Relaxed surfaces of Al2Zn3Se6 (C2)

Miller indices refer to the conventional cell with roughly a = 12.4 Å, b = 5.5 Å, c = 7.8 Å, beta = 108.4°. A slab's termination, or an adsorbate's site, needn't be the most stable one. Unless it was free, the lattice is the bulk crystal's, which may come from another functional.

A (21-1) slab (12 Al, 36 Se and 18 Zn atoms), relaxed in r2SCAN+rVV10 with the first 22 atoms held:
66
Lattice="9.5937 0 0 0.2158 13.5204 0 0 0 23.9894" pbc="T T F"
Se 3.864 1.113 10.946
Zn 9.496 3.259 10.911
Zn 6.306 1.169 11.019
Zn 3.285 5.484 11.042
Se 0.824 5.591 11.031
Se 4.077 7.821 11.029
Al 6.509 7.84 11.028
Se 7.448 10.012 11.019
Se 0.923 12.22 10.973
Se 7.102 3.438 11.108
Al 3.327 12.354 11.069
Se 7.207 6.566 12.943
Se 0.769 8.979 12.916
Zn 6.401 11.125 12.882
Se 0.767 2.167 12.999
Al 3.199 2.185 12.999
Se 4.138 4.358 12.99
Al 9.611 6.699 13.04
Zn 3.212 9.035 12.989
Zn 9.784 13.35 13.013
Se 7.323 13.457 13.002
Se 4.007 11.304 13.078
Se 4.103 0.974 6.28
Se 4.103 7.828 6.86
Se 7.364 10.104 6.869
Se 7.097 3.49 7
Se 0.801 5.639 6.961
Se 0.921 12.441 7.054
Zn 6.074 1.315 7.397
Zn 3.35 12.785 7.423
Zn 9.388 3.561 7.609
Al 3.061 5.953 7.563
Al 9.474 10.361 7.629
Zn 3.314 8.883 8.834
Se 1.015 2.153 9.045
Se 3.972 4.295 8.995
Se 7.124 6.79 8.952
Zn 9.559 6.787 8.985
Zn 6.643 10.996 8.951
Al 9.58 0.024 9.08
Al 6.407 4.498 9.069
Se 4.167 11.236 9.08
Se 7.379 13.442 9.088
Se 0.908 9.01 9.214
Se 7.103 3.272 14.818
Se 3.865 0.861 14.909
Zn 3.052 5.489 14.883
Se 7.307 10.01 14.94
Al 6.263 1.051 15.001
Se 4.061 7.828 14.957
Al 9.747 10.006 15.024
Se 1.081 12.213 14.953
Zn 9.578 3.364 15.082
Se 0.67 5.677 15.078
Zn 6.571 7.654 15.069
Zn 9.295 0.15 16.4
Zn 2.892 2.412 16.447
Al 6.101 4.716 16.391
Al 3.098 9.307 16.58
Zn 6.215 11.343 16.598
Se 6.963 0.003 17.019
Se 0.855 8.98 17.011
Se 0.642 2.208 17.125
Se 3.866 4.492 17.054
Se 7.189 6.566 17.086
Se 4.236 10.917 17.713

A (20-1) slab (4 Al, 12 Se and 6 Zn atoms), relaxed in r2SCAN+rVV10:
22
Lattice="5.5313 0 0 2.7657 8.2272 0 0 0 25.1401" pbc="T T F"
Zn 2.783 2.739 8.22
Se 4.317 1.086 8.284
Se 6.752 4.358 8.261
Se 4.135 6.853 8.307
Al 5.556 8.049 9.732
Zn 5.498 2.76 9.753
Al 2.776 5.582 9.752
Se 1.451 1.321 11.146
Se 4.151 4.196 11.151
Se 6.817 6.723 11.266
Zn 2.786 2.82 12.572
Zn 2.786 8.116 12.568
Se 6.817 4.213 13.874
Se 4.217 1.387 13.994
Se 4.151 6.74 13.989
Al 5.556 2.887 15.408
Al 2.776 5.354 15.388
Zn 5.498 8.176 15.387
Se 4.135 4.083 16.833
Se 1.552 1.622 16.856
Se 6.752 6.577 16.879
Zn 2.783 8.197 16.92

A (10-2) slab (12 Al, 36 Se and 18 Zn atoms), relaxed in r2SCAN+rVV10:
66
Lattice="5.5313 0 0 0 23.587 0 0 0 24.0297" pbc="T T F"
Se 3.825 11.722 6.435
Se 4.082 19.604 6.815
Se 4.178 3.95 6.904
Se 4.193 23.54 6.877
Se 4.155 15.567 7.036
Se 4.266 7.863 7.09
Zn 3.106 1.967 7.547
Al 3.082 13.584 7.52
Al 3.155 21.517 7.529
Zn 3.024 9.893 7.587
Zn 3.04 5.9 7.714
Se 1.417 17.504 8.804
Zn 5.393 19.327 8.784
Al 5.529 15.599 8.927
Zn 5.409 3.966 8.995
Se 1.32 21.49 9.032
Zn 5.424 23.504 9.027
Se 1.329 1.929 9.135
Al 5.522 7.831 9.124
Se 1.248 13.505 9.052
Se 1.267 9.859 9.225
Se 1.319 5.865 9.324
Zn 2.558 17.51 10.927
Se 4.122 19.507 10.934
Se 4.02 7.671 11.024
Se 4.165 11.604 10.964
Zn 2.702 13.538 11.026
Se 4.131 15.559 10.963
Al 2.764 1.817 11.12
Se 4.018 3.863 11.052
Al 2.749 9.722 11.123
Zn 2.732 21.524 11.086
Se 4.155 23.49 11.09
Al 5.53 3.754 12.91
Se 1.39 5.668 12.94
Zn 5.497 7.634 12.944
Al 5.515 19.436 12.906
Se 1.252 1.708 12.978
Zn 5.468 15.62 13.004
Se 1.255 21.487 13.006
Se 1.356 9.651 13.096
Zn 5.323 11.648 13.103
Se 1.365 13.599 13.067
Se 1.399 17.553 13.066
Se 4.085 23.293 14.706
Se 4.032 19.299 14.804
Se 4.094 3.642 14.895
Al 2.756 21.327 14.906
Zn 2.644 1.605 15.035
Zn 2.659 5.654 15.003
Se 4.086 7.668 14.998
Se 4.014 15.653 14.978
Al 2.764 13.559 15.103
Zn 2.627 9.831 15.246
Se 4.182 11.654 15.226
Zn 0.274 23.258 16.316
Zn 0.259 19.265 16.442
Zn 0.34 3.604 16.483
Al 0.389 7.641 16.501
Al 0.317 15.574 16.51
Se 1.501 21.295 16.94
Se 1.389 13.591 16.994
Se 1.412 1.621 17.126
Se 1.428 5.618 17.152
Se 1.316 9.554 17.215
Se 1.06 17.436 17.594

A (11-1) slab (6 Al, 18 Se and 9 Zn atoms), relaxed in r2SCAN+rVV10 with the first 11 atoms held:
33
Lattice="6.8418 0 0 2.2002 8.3961 0 0 0 26.6772" pbc="T T F"
Se 7.966 5.099 11.445
Zn 6.867 7.303 11.42
Al 1.156 0.65 12.182
Se 4.548 6.926 12.176
Se 5.745 0.478 12.888
Se 2.423 2.148 13.571
Al 1.177 4.206 13.706
Se 5.735 3.803 14.339
Zn 4.528 5.927 14.427
Zn 8.068 7.746 15.013
Se 2.294 5.6 15.258
Se 3.32 2.459 6.888
Zn 2.4 4.47 7.541
Se 6.795 4.417 7.593
Al 5.685 6.321 8.304
Se 3.361 6.492 8.401
Al 3.401 1.828 9.108
Se 6.928 8.132 9.103
Se 1.148 1.382 9.909
Zn 6.757 3.491 9.895
Zn 3.438 5.336 10.603
Se 4.523 3.188 10.758
Zn 2.44 1.278 15.837
Se 5.746 7.475 15.96
Se 6.945 0.954 16.613
Al 5.816 3.171 16.657
Se 3.474 2.952 17.313
Se 7 4.406 18.211
Al 5.738 6.391 18.226
Zn 2.264 7.834 18.503
Zn 4.138 1.248 18.642
Se 3.658 6.182 19.204
Se 7.042 7.829 19.774

A (311) slab (8 Al, 24 Se and 12 Zn atoms), relaxed in r2SCAN+rVV10 with the first 17 atoms held:
44
Lattice="9.5937 0 0 -3.0682 9.9291 0 0 0 24.3166" pbc="T T F"
Al 6.482 6.063 10.09
Se 2.241 0.011 10.443
Al -0.01 3.926 10.972
Se 2.422 3.929 10.954
Zn 0.025 7.869 11.319
Se 2.486 7.845 11.424
Zn 3.287 1.722 11.779
Se 5.681 1.895 11.98
Se 5.73 5.658 12.336
Zn 3.287 5.724 12.401
Se 5.697 9.621 12.628
Al 3.293 9.7 12.773
Se -0.948 3.648 13.127
Se -0.767 7.566 13.637
Al 6.395 7.563 13.655
Zn -0.096 1.576 14.002
Se 2.365 1.552 14.107
Se -0.449 8.637 6.688
Se 2.849 2.41 7.152
Se 2.237 5.928 7.671
Zn 4.066 4.426 7.804
Zn -2.322 8.396 7.86
Se 5.748 0.213 8.132
Al 3.353 0.288 8.281
Al 1.52 3.744 8.568
Se 6.22 4.232 8.557
Zn 3.03 7.877 8.985
Se -0.363 2.403 9.23
Se 5.534 8.065 9.29
Zn 6.352 2.026 9.609
Se -0.696 6.049 9.97
Zn -0.021 5.254 14.716
Se 2.487 5.557 14.654
Se 2.512 9.306 15.03
Al 3.342 3.464 15.077
Zn 0.011 9.338 15.178
Al 6.38 1.458 15.774
Se 5.727 7.212 15.896
Se 8.63 1.607 16.35
Se 5.262 3.388 16.337
Zn 6.475 9.375 16.523
Zn -1.511 6.957 16.844
Se -0.442 4.965 16.994
Se -0.887 9.241 17.384

A (100) slab (4 Al, 12 Se and 6 Zn atoms), relaxed in r2SCAN+rVV10:
22
Lattice="5.5313 0 0 0 7.8385 0 0 0 23.784" pbc="T T F"
Se 1.528 7.74 6.415
Se 1.347 3.879 6.83
Zn 2.46 1.794 7.43
Al 2.447 5.899 7.392
Zn 5.425 3.898 8.831
Se 4.276 6.035 8.861
Se 4.26 1.793 8.999
Se 1.395 0.089 10.816
Al 2.896 1.984 10.926
Se 1.47 3.958 10.876
Zn 2.901 5.979 10.861
Al 0.13 0.116 12.858
Zn 0.135 3.959 12.923
Se 4.236 5.981 12.908
Se 4.16 2.01 12.968
Se 1.494 0.307 14.785
Se 1.51 3.903 14.923
Zn 2.66 6.041 14.953
Zn 5.226 0.305 16.354
Al 5.213 4.039 16.392
Se 4.113 6.059 16.954
Se 4.294 2.198 17.369

A (011) slab (10 Al, 30 Se and 15 Zn atoms), relaxed in r2SCAN+rVV10 with the first 18 atoms held:
55
Lattice="9.5937 0 0 3.4312 12.0362 0 0 0 24.439" pbc="T T F"
Se 2.241 0.052 10.64
Zn 6.597 5.994 10.563
Se 8.991 5.988 10.828
Se 8.919 2.075 11.397
Al 3.301 8.173 11.438
Se 5.732 8.187 11.426
Zn 6.476 2.081 11.489
Zn 3.214 4.399 12.119
Se 12.196 10.39 12.05
Se 5.675 4.311 12.181
Al 9.792 10.351 12.211
Zn 3.287 0.43 12.776
Se 2.362 6.525 12.853
Se 5.681 0.424 13.042
Se 2.422 2.623 13.639
Se 9.04 8.548 13.611
Al 9.584 2.609 13.651
Zn 6.598 8.553 13.703
Se 8.959 7.441 6.801
Se 2.607 1.144 6.927
Se 11.911 11.348 7.364
Zn 0.372 1.253 7.52
Al 6.843 7.339 7.566
Se 5.821 9.518 7.572
Se 9.044 3.46 7.702
Zn 6.777 3.611 8.223
Al 3.549 9.542 8.197
Se 5.491 5.599 8.341
Zn 10.037 11.598 8.804
Al 3.119 1.667 9.119
Zn 9.7 7.489 9.077
Se 2.626 7.647 9.144
Se 5.619 1.711 9.156
Se 2.517 3.903 9.801
Al 9.714 3.866 10.002
Se 9.017 9.798 9.954
Zn 6.565 9.997 9.976
Se 8.855 4.778 14.227
Se 5.805 10.813 14.417
Al 6.444 4.738 14.545
Zn 3.205 10.7 14.455
Se 8.585 0.94 15.066
Zn 3.331 6.869 15.149
Se 5.761 6.907 15.219
Se 5.797 2.938 15.81
Zn 3.498 3.32 15.902
Al 9.76 9.008 15.957
Se 2.59 9.055 16.017
Zn 9.882 5.725 16.232
Al 7.157 11.632 16.231
Zn 0.846 1.093 16.354
Se 2.519 5.258 16.79
Se 9.282 11.196 16.776
Se 8.77 7.436 17.309
Se 2.748 1.286 17.54

A (110) slab (6 Al, 18 Se and 9 Zn atoms), relaxed in r2SCAN+rVV10 with the first 11 atoms held:
33
Lattice="6.8418 0 0 -2.4056 7.4603 0 0 0 27.9298" pbc="T T F"
Zn 3.462 3.028 11.978
Se 1.124 2.311 12.542
Se 0.017 6.134 12.488
Al 1.177 0.246 13.824
Zn 0.025 4.095 13.837
Se 3.33 7.004 14.093
Se 4.548 3.342 14.219
Zn 4.528 1.197 15.43
Al 3.356 5.04 15.488
Se 2.294 0.439 15.902
Se 1.104 4.48 15.952
Se 3.17 2.882 7.15
Se 2.117 6.876 7.077
Zn 1.927 4.779 8.008
Al 3.284 0.815 8.417
Se 1.035 0.172 8.991
Zn 4.391 3.434 9.088
Se -0.066 4.052 9.268
Zn 0.003 1.853 10.385
Al -1.221 5.783 10.483
Se 4.46 1.273 10.608
Se 3.351 5.075 10.681
Zn 1.207 2.295 16.945
Se 4.584 5.416 17.512
Se 5.72 1.607 17.555
Al 3.422 7.018 18.905
Zn 4.718 3.429 18.951
Se 1.096 6.369 19.121
Se 2.353 2.629 19.219
Al 0.761 4.221 19.994
Zn 1.862 0.388 20.078
Se 4.295 7.263 21.013
Se -1.095 3.631 21.087
